Relaxed structures from a DFT study of interstitial H near the interface of SiO2 on Si(110)

They can include metastable forms and reference structures, such as a clean host or a free molecule. Learned potentials proposed many of the starting structures, and made any amorphous part.

A periodic cell (H7O73Si152, charge +1), relaxed in r2SCAN:
232
Lattice="10.8886 0 0 0 11.5491 0 -0.1241 0.8352 31.0585" pbc="T T T"
Si 1.945 4.107 0.389
Si 1.455 0.308 0.609
Si 7.888 2.168 0.632
Si 7.927 6.073 0.642
Si 2.995 6.181 0.61
Si 3.016 2.066 0.701
Si 1.392 7.886 0.664
Si 2.684 9.86 0.723
Si 6.65 0.174 0.811
Si 6.623 4.134 0.839
Si 8.13 9.93 0.817
Si 6.723 8.069 0.856
O 0.607 4.142 1.26
Si 10.875 0.325 2.515
Si 9.369 2.153 2.521
Si 9.379 6.089 2.546
Si 10.857 7.93 2.57
Si 9.561 9.91 2.639
Si 5.334 0.241 2.736
Si 10.637 4.12 2.685
Si 4.064 6.044 2.71
Si 3.964 9.883 2.701
Si 4.041 2.212 2.792
Si 5.386 4.122 2.791
Si 5.377 8.007 2.761
Si 1.268 0.283 4.521
Si 8.096 2.168 4.527
Si 1.23 4.125 4.546
Si 8.095 6.07 4.541
Si 1.27 7.962 4.546
Si 6.75 0.245 4.601
Si 2.601 2.207 4.617
Si 6.784 4.119 4.634
Si 2.615 6.042 4.559
Si 6.763 7.997 4.635
Si 2.607 9.896 4.592
Si 8.155 9.9 4.56
Si 5.369 0.262 6.504
Si 10.822 0.274 6.47
Si 4.016 2.2 6.502
Si 9.458 2.188 6.457
Si 5.384 4.121 6.518
Si 10.801 4.125 6.489
Si 4.016 6.041 6.47
Si 9.457 6.056 6.468
Si 5.366 7.981 6.522
Si 10.821 7.97 6.488
Si 3.995 9.897 6.504
Si 9.471 9.898 6.502
Si 1.304 0.274 8.397
Si 6.735 0.269 8.419
Si 2.663 2.198 8.422
Si 8.096 2.194 8.385
Si 1.3 4.122 8.398
Si 6.742 4.122 8.431
Si 2.665 6.046 8.4
Si 8.093 6.053 8.393
Si 1.305 7.968 8.409
Si 6.732 7.975 8.438
Si 2.657 9.896 8.435
Si 8.097 9.896 8.414
Si 4.025 2.196 10.342
Si 9.47 2.195 10.301
Si 10.824 4.125 10.314
Si 4.029 6.049 10.325
Si 9.468 6.052 10.306
Si 10.836 7.97 10.337
Si 9.477 9.893 10.323
Si 5.383 11.819 10.344
Si 10.83 11.82 10.321
Si 5.385 4.122 10.35
Si 5.386 7.975 10.368
Si 4.024 9.895 10.36
Si 8.112 2.192 12.223
Si 1.304 4.129 12.232
Si 2.669 6.051 12.242
Si 8.116 6.052 12.23
Si 8.131 9.894 12.249
Si 6.762 11.808 12.25
Si 2.653 2.196 12.251
Si 6.76 4.124 12.26
Si 1.308 7.974 12.273
Si 6.76 7.982 12.288
Si 2.669 9.898 12.289
Si 1.303 11.814 12.251
Si 4.05 2.181 14.142
Si 9.498 2.19 14.119
Si 4.062 6.066 14.143
Si 9.479 6.056 14.143
Si -0.048 4.121 14.153
Si 5.389 4.111 14.174
Si -0.043 7.973 14.21
Si 5.393 7.992 14.218
Si 4.017 9.902 14.235
Si 9.479 9.89 14.18
Si -0.044 11.814 14.182
Si 5.396 11.819 14.165
Si 8.188 2.197 16.048
Si 1.444 4.105 15.978
Si 8.056 6.048 16.007
Si 2.704 6.064 16.041
Si 2.755 2.163 16.085
Si 6.764 4.093 16.082
Si 8.061 9.904 16.06
Si 1.313 11.846 16.118
Si 6.762 11.851 16.076
Si 1.29 7.963 16.17
Si 6.693 7.986 16.19
Si 2.657 9.894 16.189
Si 9.489 5.939 17.826
Si 9.619 2.326 17.943
Si 0.16 4.191 17.878
Si 4.101 2.176 18.034
Si 5.436 4.106 18.042
Si 4.022 5.99 17.978
Si 10.676 7.96 18.02
Si 9.415 9.958 17.952
Si -0.06 11.819 18.048
Si 5.438 11.792 18.023
Si 5.291 7.936 18.156
Si 3.981 9.96 18.173
O 8.567 2.757 19.144
O 8.573 5.518 19.141
H 3.186 2.177 19.217
O 0.988 4.337 19.315
O 3.064 5.978 19.316
O 8.537 10.09 19.347
O 6.42 11.706 19.345
O 6.353 4.134 19.424
O 0.845 11.595 19.411
O 6.145 7.674 19.565
O 3.103 10.241 19.557
Si 7.943 4.14 19.722
Si 1.894 5.339 20.217
Si 0.264 7.917 20.308
Si 7.443 10.852 20.252
Si 1.75 10.645 20.362
O 1.018 6.561 20.815
O 1.02 9.27 20.809
H 9.818 7.932 20.938
Si 6.166 8.174 21.094
O 6.694 9.703 21.113
O 8.307 4.123 21.274
O 8.117 11.898 21.285
O 2.53 4.517 21.443
O 1.961 11.456 21.738
O 4.682 8.191 21.759
O 7.045 7.198 22.068
O 3.15 2.103 22.346
O 4.998 3.992 22.347
Si 3.402 3.696 22.495
Si 8.775 4.605 22.719
Si 7.746 0.843 22.778
O 6.659 2.028 22.797
O 9.249 6.159 22.8
Si 2.138 0.987 22.922
O 10.016 3.721 23.23
Si 8.162 7.276 23.256
O 0.767 1.695 23.42
Si 6.134 3.436 23.376
Si 4.525 8.33 23.362
O 8.491 8.87 23.408
O 9.092 1.267 23.543
O 7.421 4.393 23.608
O 7.07 11.172 23.564
O 3.288 9.284 23.726
Si 10.264 2.291 23.941
H 0.434 9.636 23.87
O 2.975 4.061 24.028
O 4.224 6.858 23.991
O 5.898 8.917 24.007
Si 7.302 9.712 24.165
O 2.733 11.766 24.22
O 0.862 9.89 24.691
Si 2.441 10.246 24.714
O 5.392 3.305 24.823
O 7.88 6.87 24.829
Si 3.933 3.811 25.315
Si 3.681 6.719 25.51
O 2.086 7.04 25.548
O 10.182 2.526 25.557
O 7.691 9.918 25.725
O 10.35 7.141 25.88
O 9.124 4.882 26.098
O 4.005 5.239 26.093
Si 8.871 6.483 26.05
H 6.849 0.741 26.24
O 3.303 2.653 26.245
O 2.897 10.04 26.259
O 4.432 7.862 26.366
Si 0.89 7.095 26.616
Si 9.525 3.446 26.706
Si 6.862 10.909 26.718
O 5.365 10.349 26.809
Si 4.148 9.331 26.993
O 8.227 2.817 27.438
O 8.244 7.016 27.439
O 1.081 5.76 27.531
O 1.42 1.275 27.57
Si 2.743 2.189 27.667
O 1.06 8.288 27.679
O 10.59 3.61 27.945
O 7.501 10.849 28.208
O 9.889 12.01 28.329
Si 0.982 4.446 28.396
O 3.837 1.376 28.537
O 2.318 3.565 28.462
O 9.708 9.408 28.482
O 3.975 9.03 28.577
O 7.322 4.961 28.691
Si 0.563 12.102 28.736
O 6.016 2.749 28.822
Si 7.5 3.369 28.775
Si 7.478 6.558 28.776
O 6.016 7.254 28.837
Si 0.379 9.161 28.834
O 1.13 10.596 28.938
Si 8.95 10.79 28.868
Si 4.909 1.911 29.623
Si 4.884 8.143 29.577
H 0.867 4.912 29.873
O 8.348 2.986 30.12
O 8.348 6.92 30.114
O 0.677 1.339 30.155
O 0.477 8.464 30.292
O 3.893 7.154 30.395
O 8.877 10.875 30.478
O 5.62 12.299 30.487
O 5.615 9.141 30.607
H 3.494 10.701 30.631
O 4.113 2.858 30.667
H 5.522 5.024 30.778

A periodic cell (H7O73Si152, charge +1), relaxed in r2SCAN:
232
Lattice="10.8886 0 0 0 11.5491 0 -0.1241 0.8352 31.0585" pbc="T T T"
Si 8.474 2.822 0.424
Si 1.534 4.127 0.506
Si 1.486 0.317 0.564
Si 7.969 6.162 0.647
Si 2.882 2.207 0.726
Si 2.873 6.065 0.694
Si 1.425 7.9 0.652
Si 2.711 9.872 0.674
Si 8.169 9.912 0.768
Si 6.46 11.451 0.783
Si 6.654 4.231 0.867
Si 6.654 8.089 0.855
Si 0.049 4.124 2.436
Si 0.036 0.309 2.473
Si 9.519 2.197 2.472
Si 9.525 6.05 2.454
Si 0.007 7.963 2.544
Si 9.567 9.923 2.631
Si 4.066 6.063 2.709
Si 3.971 9.896 2.667
Si 5.321 0.307 2.754
Si 4.012 2.254 2.755
Si 5.399 4.14 2.791
Si 5.374 8.021 2.779
Si 1.292 0.306 4.505
Si 8.184 2.209 4.456
Si 1.298 4.157 4.477
Si 8.19 6.055 4.455
Si 1.306 7.989 4.528
Si 8.177 9.911 4.547
Si 6.822 0.284 4.557
Si 2.638 2.227 4.618
Si 6.836 4.134 4.604
Si 2.662 6.07 4.572
Si 6.829 7.983 4.595
Si 2.637 9.93 4.584
Si 9.499 2.212 6.422
Si 10.852 4.142 6.423
Si 9.499 6.067 6.425
Si 5.423 0.291 6.465
Si 10.854 0.293 6.454
Si 4.06 2.22 6.492
Si 5.435 4.139 6.496
Si 4.063 6.06 6.47
Si 5.429 7.986 6.492
Si 10.858 7.989 6.468
Si 4.059 9.913 6.47
Si 9.507 9.916 6.485
Si 1.345 0.287 8.377
Si 6.775 0.288 8.393
Si 2.701 2.214 8.406
Si 8.136 2.213 8.355
Si 1.337 4.137 8.355
Si 6.78 4.138 8.416
Si 2.704 6.06 8.391
Si 8.136 6.066 8.36
Si 1.345 7.985 8.389
Si 6.774 7.987 8.421
Si 2.706 9.91 8.404
Si 8.133 9.912 8.398
Si -0.022 0.283 10.302
Si 5.415 0.284 10.319
Si 4.056 2.211 10.33
Si 9.504 2.207 10.277
Si -0.029 4.138 10.279
Si 5.417 4.136 10.335
Si 4.059 6.061 10.319
Si 9.503 6.065 10.281
Si -0.017 7.985 10.318
Si 4.057 9.908 10.342
Si 9.509 9.906 10.31
Si 5.419 7.986 10.351
Si 2.679 2.206 12.239
Si 8.14 2.202 12.201
Si 1.329 4.14 12.209
Si 6.787 4.134 12.247
Si 2.696 6.061 12.235
Si 8.145 6.063 12.21
Si 8.157 9.904 12.237
Si 1.329 11.823 12.24
Si 6.787 11.819 12.232
Si 1.334 7.985 12.261
Si 6.785 7.992 12.277
Si 2.697 9.908 12.274
Si 4.069 2.187 14.133
Si 9.519 2.196 14.103
Si -0.029 4.127 14.131
Si 4.082 6.073 14.14
Si 9.499 6.064 14.131
Si 5.41 4.117 14.162
Si -0.022 7.981 14.199
Si 5.415 7.999 14.211
Si 4.036 9.908 14.228
Si 9.498 9.896 14.176
Si -0.023 11.82 14.171
Si 5.417 11.825 14.151
Si 8.204 2.199 16.032
Si 1.458 4.105 15.96
Si 2.715 6.065 16.037
Si 8.068 6.053 15.997
Si 2.772 2.165 16.078
Si 6.781 4.095 16.071
Si 8.075 9.907 16.059
Si 1.325 11.849 16.114
Si 6.777 11.854 16.067
Si 1.301 7.968 16.165
Si 6.702 7.99 16.194
Si 2.671 9.899 16.185
Si 9.497 5.934 17.818
Si 9.63 2.322 17.932
Si 0.167 4.186 17.857
Si 4.118 2.18 18.028
Si 5.455 4.109 18.034
Si 4.026 5.982 17.979
Si 10.679 7.956 18.012
Si 9.417 9.956 17.962
Si -0.051 11.816 18.049
Si 5.455 11.794 18.019
Si 5.281 7.936 18.161
Si 3.986 9.973 18.179
O 8.579 2.751 19.133
O 8.592 5.507 19.14
H 3.205 2.188 19.211
O 0.993 4.328 19.293
O 3.08 5.948 19.324
O 6.432 11.7 19.344
O 6.37 4.133 19.416
O 8.536 10.081 19.358
O 0.85 11.599 19.413
O 6.103 7.66 19.584
O 3.118 10.277 19.563
Si 7.959 4.13 19.723
Si 1.892 5.322 20.212
Si 0.269 7.909 20.3
Si 7.436 10.835 20.266
Si 1.752 10.649 20.371
O 1.018 6.549 20.8
O 1.044 9.254 20.775
H 9.828 7.929 20.942
Si 6.113 8.168 21.113
O 6.668 9.688 21.113
O 8.319 4.1 21.275
O 8.099 11.871 21.316
O 2.492 4.491 21.449
O 4.625 8.204 21.772
O 1.929 11.444 21.758
O 6.975 7.18 22.09
O 3.086 2.079 22.378
O 4.946 3.957 22.353
Si 3.349 3.669 22.512
Si 8.738 4.578 22.739
Si 7.706 0.816 22.805
O 6.607 1.993 22.797
O 9.189 6.141 22.818
Si 2.077 0.961 22.961
O 9.97 3.706 23.288
Si 8.088 7.241 23.282
Si 6.08 3.398 23.38
Si 4.442 8.314 23.377
O 0.711 1.672 23.471
O 8.412 8.833 23.458
O 9.03 1.263 23.591
O 7.366 4.36 23.596
O 7.024 11.146 23.587
O 3.189 9.243 23.754
Si 10.21 2.272 24.002
O 2.925 4.043 24.043
O 4.131 6.836 23.986
O 5.808 8.91 24.031
Si 7.222 9.686 24.196
H 0.402 9.201 24.284
O 2.689 11.749 24.262
O 0.772 10.015 24.629
Si 2.371 10.232 24.743
O 5.338 3.267 24.828
O 7.797 6.812 24.844
Si 3.883 3.783 25.329
Si 3.593 6.676 25.508
O 10.118 2.505 25.619
O 1.99 6.963 25.569
O 7.579 9.882 25.765
O 10.255 7.12 25.909
O 3.966 5.213 26.097
Si 8.782 6.433 26.073
O 9.032 4.837 26.151
O 3.251 2.647 26.281
O 2.835 9.993 26.287
H 6.688 12.231 26.3
O 4.349 7.815 26.364
Si 0.799 6.994 26.656
Si 9.441 3.405 26.779
Si 6.754 10.852 26.778
Si 4.048 9.249 27.049
O 5.28 10.261 26.961
O 8.104 2.75 27.449
O 8.104 6.967 27.44
O 1.326 1.261 27.52
O 0.904 5.659 27.537
Si 2.607 2.224 27.68
O 1.026 8.207 27.693
O 10.428 3.568 28.066
O 7.455 10.805 28.244
O 9.841 11.973 28.307
O 9.69 9.36 28.445
O 2.155 3.557 28.487
O 3.662 1.409 28.615
Si 0.805 4.443 28.565
O 3.848 8.87 28.62
O 5.804 2.846 28.724
Si 0.519 12.072 28.704
Si 7.353 3.282 28.775
O 7.42 4.888 28.836
Si 7.404 6.503 28.805
Si 0.362 9.123 28.82
Si 8.932 10.735 28.83
O 5.888 7.077 28.875
O 1.102 10.568 28.883
Si 4.74 2.049 29.62
Si 4.76 7.978 29.616
O 0.641 1.291 30.135
O 0.644 4.955 30.092
O 8.268 7.019 30.094
O 7.976 2.676 30.18
O 0.46 8.491 30.307
O 5.545 0.886 30.447
O 3.779 7.005 30.461
O 8.904 10.805 30.451
O 5.536 9.01 30.603
H 3.541 10.702 30.599
O 4.011 3 30.695
H 5.611 5.041 30.763
H 9.386 4.588 30.975

A periodic cell (H7O73Si152, charge -1), relaxed in r2SCAN:
232
Lattice="10.8886 0 0 0 11.5491 0 -0.1241 0.8352 31.0585" pbc="T T T"
Si 1.553 4.106 0.542
Si 1.525 0.295 0.591
Si 7.947 2.153 0.609
Si 7.985 6.079 0.639
Si 2.912 2.207 0.749
Si 2.898 6.049 0.685
Si 1.459 7.895 0.694
Si 2.753 9.857 0.717
Si 6.641 0.205 0.81
Si 6.697 4.131 0.844
Si 8.084 9.914 0.798
Si 6.706 8.026 0.87
Si 9.531 2.202 2.422
Si 0.068 4.115 2.45
Si 0.044 0.299 2.486
Si 9.548 6.033 2.451
Si 0.012 7.958 2.564
Si 9.563 9.914 2.614
Si 4.097 6.036 2.703
Si 4.02 9.877 2.701
Si 5.37 0.245 2.757
Si 4.053 2.187 2.782
Si 5.412 4.101 2.774
Si 5.403 7.985 2.788
Si 8.207 2.191 4.439
Si 1.31 0.279 4.507
Si 1.303 4.12 4.49
Si 8.206 6.034 4.451
Si 1.317 7.96 4.538
Si 6.837 0.268 4.571
Si 2.656 2.2 4.624
Si 6.85 4.111 4.589
Si 2.671 6.037 4.557
Si 6.854 7.967 4.602
Si 2.653 9.895 4.581
Si 8.203 9.899 4.551
Si 9.512 2.192 6.415
Si -0.024 4.121 6.435
Si 9.509 6.044 6.427
Si -0.019 0.271 6.454
Si 5.441 0.273 6.473
Si 4.073 2.198 6.496
Si 5.449 4.118 6.483
Si 4.073 6.039 6.458
Si -0.02 7.963 6.474
Si 5.442 7.966 6.489
Si 4.071 9.895 6.47
Si 9.522 9.893 6.489
Si 8.147 2.194 8.349
Si 1.355 0.269 8.377
Si 6.785 0.269 8.4
Si 2.713 2.197 8.408
Si 1.348 4.12 8.362
Si 6.787 4.119 8.408
Si 2.718 6.041 8.385
Si 8.143 6.048 8.359
Si 1.356 7.965 8.391
Si 6.78 7.969 8.422
Si 2.718 9.892 8.403
Si 8.144 9.892 8.399
Si 4.062 2.195 10.331
Si 9.511 2.192 10.274
Si -0.02 4.124 10.283
Si 5.425 4.12 10.328
Si 4.066 6.045 10.317
Si 9.508 6.05 10.281
Si -0.008 7.968 10.318
Si 4.063 9.892 10.341
Si 9.516 9.89 10.311
Si -0.014 11.816 10.3
Si 5.423 11.818 10.321
Si 5.427 7.971 10.35
Si 2.683 2.195 12.237
Si 8.147 2.191 12.199
Si 1.333 4.129 12.214
Si 6.791 4.122 12.24
Si 2.703 6.049 12.234
Si 8.15 6.051 12.21
Si 8.162 9.892 12.236
Si 1.333 11.811 12.238
Si 6.792 11.807 12.23
Si 1.338 7.972 12.262
Si 6.789 7.979 12.278
Si 2.702 9.895 12.271
Si 4.07 2.181 14.129
Si 9.521 2.189 14.104
Si -0.026 4.121 14.136
Si 4.082 6.065 14.143
Si 9.498 6.055 14.133
Si 5.419 11.818 14.141
Si 5.413 4.11 14.153
Si -0.021 7.971 14.197
Si 5.42 7.99 14.212
Si 4.038 9.898 14.225
Si 9.498 9.886 14.175
Si -0.022 11.811 14.168
Si 8.21 2.197 16.036
Si 1.452 4.105 15.971
Si 8.074 6.047 16.005
Si 2.712 6.064 16.041
Si 6.782 11.851 16.049
Si 2.765 2.164 16.067
Si 6.782 4.09 16.061
Si 8.078 9.902 16.06
Si 1.324 11.845 16.108
Si 1.291 7.962 16.167
Si 6.704 7.983 16.196
Si 2.665 9.89 16.177
Si 9.493 5.934 17.836
Si 9.629 2.329 17.944
Si 0.172 4.192 17.879
Si 4.109 2.174 18.01
Si 5.444 4.102 18.01
Si 4.022 5.979 17.983
Si 10.673 7.961 18.022
Si 9.42 9.968 17.962
Si -0.044 11.824 18.045
Si 5.442 11.789 17.978
Si 5.286 7.93 18.164
Si 3.985 9.964 18.159
O 8.583 2.758 19.149
H 3.208 2.178 19.201
O 8.586 5.504 19.154
O 0.998 4.333 19.315
O 3.092 5.93 19.338
O 6.416 11.698 19.298
O 6.355 4.124 19.389
O 8.547 10.12 19.356
O 0.864 11.612 19.403
O 3.13 10.288 19.542
O 6.113 7.661 19.58
Si 7.936 4.13 19.733
Si 1.898 5.327 20.239
Si 7.42 10.861 20.244
Si 0.277 7.931 20.31
Si 1.774 10.669 20.365
O 1.028 6.569 20.794
O 1.062 9.275 20.76
H 9.839 7.958 20.951
Si 6.123 8.182 21.112
O 6.669 9.704 21.081
O 8.223 4.105 21.293
O 8.027 11.936 21.277
O 2.483 4.518 21.49
O 4.63 8.242 21.748
O 1.981 11.475 21.732
O 6.99 7.205 22.084
O 3.095 2.116 22.399
O 4.927 4.006 22.416
Si 3.334 3.706 22.58
Si 8.694 4.587 22.747
Si 7.663 0.848 22.788
O 6.562 2.019 22.846
O 9.177 6.141 22.769
Si 2.08 0.987 22.953
O 9.949 3.709 23.221
Si 8.12 7.27 23.275
O 0.689 1.687 23.381
Si 4.462 8.366 23.36
O 8.438 8.868 23.412
O 9.026 1.261 23.502
Si 6.041 3.421 23.457
O 7.345 4.371 23.641
O 7.014 11.157 23.556
O 3.249 9.338 23.74
Si 10.192 2.275 23.941
O 4.143 6.892 23.951
O 5.853 8.917 23.989
O 2.886 4.065 24.1
Si 7.252 9.707 24.178
O 2.65 11.786 24.267
O 0.792 10.024 24.583
H 0.405 9.158 24.732
O 7.89 6.858 24.836
Si 2.382 10.26 24.759
O 5.271 3.268 24.883
Si 3.834 3.85 25.418
O 10.07 2.475 25.535
Si 3.638 6.77 25.495
O 2.054 7.139 25.538
O 7.612 9.905 25.738
O 10.353 7.075 25.938
O 9.045 4.834 26.084
O 4.039 5.319 26.067
Si 8.856 6.438 26.089
H 6.82 0.717 26.316
O 4.442 7.903 26.317
O 2.846 10.008 26.293
O 3.162 2.837 26.449
Si 9.458 3.396 26.725
Si 0.913 6.911 26.682
Si 6.81 10.879 26.776
O 5.298 10.363 26.895
Si 4.102 9.31 27.04
O 1.317 5.504 27.322
O 8.097 2.779 27.386
O 8.12 7.03 27.398
O 1.37 1.281 27.607
O 1.046 8.09 27.787
Si 2.509 2.412 27.874
O 10.505 3.47 27.923
O 7.48 10.749 28.242
O 9.857 11.927 28.328
H 10.288 5.716 28.528
O 9.702 9.32 28.49
Si 0.546 4.686 28.579
O 3.921 8.922 28.604
O 3.659 1.574 28.7
O 1.954 3.63 28.742
O 7.383 4.945 28.727
Si 0.539 12.041 28.728
Si 7.455 3.346 28.757
Si 7.444 6.543 28.772
O 1.119 10.521 28.844
O 5.93 2.839 28.857
O 5.928 7.133 28.86
Si 0.376 9.075 28.854
Si 8.946 10.7 28.875
Si 4.79 7.999 29.617
Si 4.794 2.086 29.708
O 8.309 2.893 30.079
O 8.289 7.005 30.092
O 0.621 1.178 30.202
O 0.536 4.946 30.253
O 3.775 7.028 30.429
O 0.468 8.509 30.368
O 5.521 0.894 30.542
O 8.863 10.795 30.485
H 3.571 10.676 30.634
O 5.546 8.99 30.65
O 4.087 3.073 30.782
H 5.61 5.055 30.778

A periodic cell (H7O73Si152, charge -1), relaxed in r2SCAN:
232
Lattice="10.8886 0 0 0 11.5491 0 -0.1241 0.8352 31.0585" pbc="T T T"
Si 1.554 4.138 0.499
Si 1.496 0.319 0.616
Si 7.917 2.178 0.628
Si 2.949 6.069 0.627
Si 7.94 6.129 0.703
Si 1.469 7.889 0.692
Si 2.727 9.877 0.717
Si 6.636 0.218 0.846
Si 2.899 2.21 0.752
Si 6.669 4.16 0.84
Si 8.07 9.929 0.832
Si 6.669 8.067 0.939
Si 9.508 2.224 2.427
Si 0.042 4.144 2.416
Si 0.014 0.318 2.501
Si 9.507 6.054 2.495
Si 0.008 7.957 2.567
Si 9.563 9.918 2.625
Si 4.083 6.048 2.695
Si 3.983 9.902 2.715
Si 5.341 0.264 2.769
Si 4.047 2.224 2.784
Si 5.414 4.126 2.786
Si 5.364 8.015 2.835
Si 8.19 2.211 4.448
Si 1.288 0.302 4.516
Si 1.284 4.14 4.467
Si 2.655 6.052 4.548
Si 8.189 6.052 4.493
Si 1.301 7.974 4.545
Si 6.821 0.285 4.575
Si 2.636 2.221 4.618
Si 6.834 4.129 4.61
Si 6.831 7.983 4.631
Si 2.624 9.917 4.594
Si 8.185 9.911 4.555
Si 9.493 2.208 6.421
Si 10.846 4.136 6.423
Si 5.424 0.288 6.477
Si 10.847 0.289 6.462
Si 4.054 2.213 6.494
Si 5.429 4.132 6.496
Si 4.054 6.052 6.456
Si 9.492 6.059 6.453
Si 5.42 7.981 6.509
Si 10.851 7.978 6.48
Si 4.052 9.911 6.476
Si 9.502 9.909 6.494
Si 1.336 0.282 8.381
Si 6.766 0.283 8.404
Si 2.695 2.209 8.408
Si 8.127 2.209 8.352
Si 1.33 4.132 8.353
Si 6.767 4.132 8.419
Si 2.699 6.054 8.382
Si 8.124 6.06 8.377
Si 1.339 7.979 8.394
Si 6.761 7.982 8.435
Si 2.7 9.907 8.409
Si 8.125 9.905 8.403
Si -0.034 0.278 10.303
Si 5.404 0.28 10.324
Si 4.043 2.205 10.332
Si 9.492 2.203 10.271
Si -0.038 4.134 10.277
Si 5.405 4.131 10.335
Si 4.046 6.056 10.315
Si 9.491 6.06 10.292
Si -0.026 7.98 10.321
Si 4.045 9.903 10.346
Si 9.498 9.901 10.314
Si 5.407 7.982 10.358
Si 2.665 2.203 12.238
Si 8.126 2.2 12.192
Si 1.315 4.137 12.208
Si 6.772 4.131 12.245
Si 2.683 6.058 12.231
Si 8.133 6.059 12.217
Si 8.144 9.9 12.239
Si 1.315 11.819 12.24
Si 6.773 11.815 12.232
Si 1.32 7.981 12.263
Si 6.77 7.988 12.281
Si 2.684 9.904 12.275
Si 4.052 2.185 14.131
Si 9.504 2.194 14.09
Si -0.045 4.127 14.127
Si 4.064 6.071 14.139
Si 9.481 6.063 14.138
Si 5.402 11.823 14.145
Si 5.394 4.115 14.158
Si -0.038 7.979 14.199
Si 5.399 7.997 14.21
Si 4.019 9.906 14.228
Si 9.48 9.894 14.178
Si -0.04 11.818 14.168
Si 8.194 2.198 16.016
Si 1.433 4.105 15.96
Si 2.689 6.065 16.031
Si 8.052 6.051 16.005
Si 2.748 2.166 16.07
Si 6.766 4.092 16.063
Si 8.061 9.906 16.062
Si 1.303 11.85 16.11
Si 6.765 11.856 16.053
Si 1.277 7.969 16.167
Si 6.683 7.99 16.19
Si 2.649 9.902 16.182
Si 9.474 5.927 17.831
Si 9.613 2.317 17.918
Si 0.151 4.184 17.865
Si 4.094 2.185 18.013
Si 5.429 4.112 18.013
Si 4 5.985 17.967
Si 10.655 7.953 18.017
Si 9.398 9.96 17.969
Si 5.44 11.807 17.995
Si 5.248 7.946 18.14
Si -0.062 11.814 18.05
Si 3.969 9.988 18.166
O 8.532 2.74 19.092
H 3.192 2.187 19.204
O 8.572 5.491 19.151
O 0.982 4.321 19.298
O 3.069 5.935 19.322
O 6.424 11.732 19.311
O 6.335 4.135 19.398
O 8.52 10.103 19.362
O 0.841 11.604 19.412
O 6.065 7.675 19.557
O 3.121 10.307 19.557
Si 7.922 4.111 19.712
Si 1.883 5.314 20.221
Si 0.266 7.912 20.3
Si 7.407 10.863 20.255
Si 1.752 10.659 20.373
O 1.062 9.25 20.747
O 1.008 6.548 20.791
H 9.829 7.957 20.94
Si 6.092 8.182 21.09
O 6.606 9.718 21.064
O 8.265 4.029 21.259
O 8.055 11.905 21.302
O 2.482 4.491 21.458
O 4.625 8.187 21.785
O 1.922 11.442 21.761
O 7.016 7.195 21.989
O 3.061 2.076 22.368
O 4.926 3.952 22.365
Si 3.331 3.662 22.532
Si 8.719 4.563 22.7
O 9.206 6.115 22.658
Si 7.674 0.816 22.812
O 6.571 1.987 22.841
Si 2.06 0.957 22.974
O 9.955 3.688 23.229
Si 8.157 7.257 23.16
O 8.46 8.859 23.321
Si 6.06 3.409 23.407
Si 4.473 8.306 23.401
O 0.684 1.66 23.457
O 7.002 11.113 23.543
O 9.01 1.252 23.578
O 7.356 4.367 23.575
O 3.281 9.303 23.793
Si 10.185 2.273 23.991
O 4.087 6.839 23.989
O 5.887 8.837 23.998
O 2.897 4.019 24.057
Si 7.281 9.656 24.147
O 2.681 11.765 24.274
O 0.827 10.026 24.623
O 7.894 6.828 24.693
O 5.312 3.3 24.848
H 0.411 9.173 24.767
Si 2.421 10.246 24.797
Si 3.848 3.792 25.364
Si 3.557 6.701 25.525
O 10.086 2.543 25.585
O 1.96 7.027 25.591
O 7.703 9.878 25.689
O 10.244 7.181 25.984
O 9.051 4.908 26.081
O 3.906 5.23 26.101
Si 8.735 6.509 26.055
H 6.844 12.219 26.244
O 3.227 2.664 26.323
O 4.364 7.818 26.346
O 2.886 10 26.333
Si 9.437 3.487 26.744
Si 0.789 7.007 26.722
Si 6.855 10.834 26.712
O 5.359 10.271 26.772
Si 4.149 9.259 27.05
O 7.763 7.1 27.182
O 8.106 2.86 27.424
O 1.362 1.25 27.593
O 1.02 5.664 27.558
O 1.038 8.223 27.75
Si 2.632 2.234 27.755
O 10.478 3.586 27.985
O 7.478 10.767 28.203
O 9.845 11.96 28.357
H 9.316 6.155 28.508
O 9.688 9.355 28.516
O 3.741 1.44 28.634
O 2.154 3.555 28.559
Si 0.802 4.456 28.586
O 4.057 8.918 28.621
Si 7.433 3.405 28.801
Si 7.826 6.543 28.763
Si 0.521 12.068 28.762
O 5.93 2.807 28.856
O 7.288 4.981 28.85
Si 0.358 9.119 28.888
O 1.101 10.563 28.941
Si 8.917 10.731 28.889
O 6.196 7.219 29.047
Si 4.952 7.994 29.644
Si 4.812 2.028 29.695
O 8.293 2.892 30.105
O 0.591 4.92 30.125
O 0.643 1.286 30.19
O 8.399 7.118 30.254
O 3.849 7.021 30.399
O 0.476 8.486 30.366
O 8.814 10.834 30.493
O 5.535 0.872 30.567
H 3.541 10.718 30.633
O 4.011 3.003 30.712
H 5.534 5.045 30.82
O 5.473 9.062 30.762
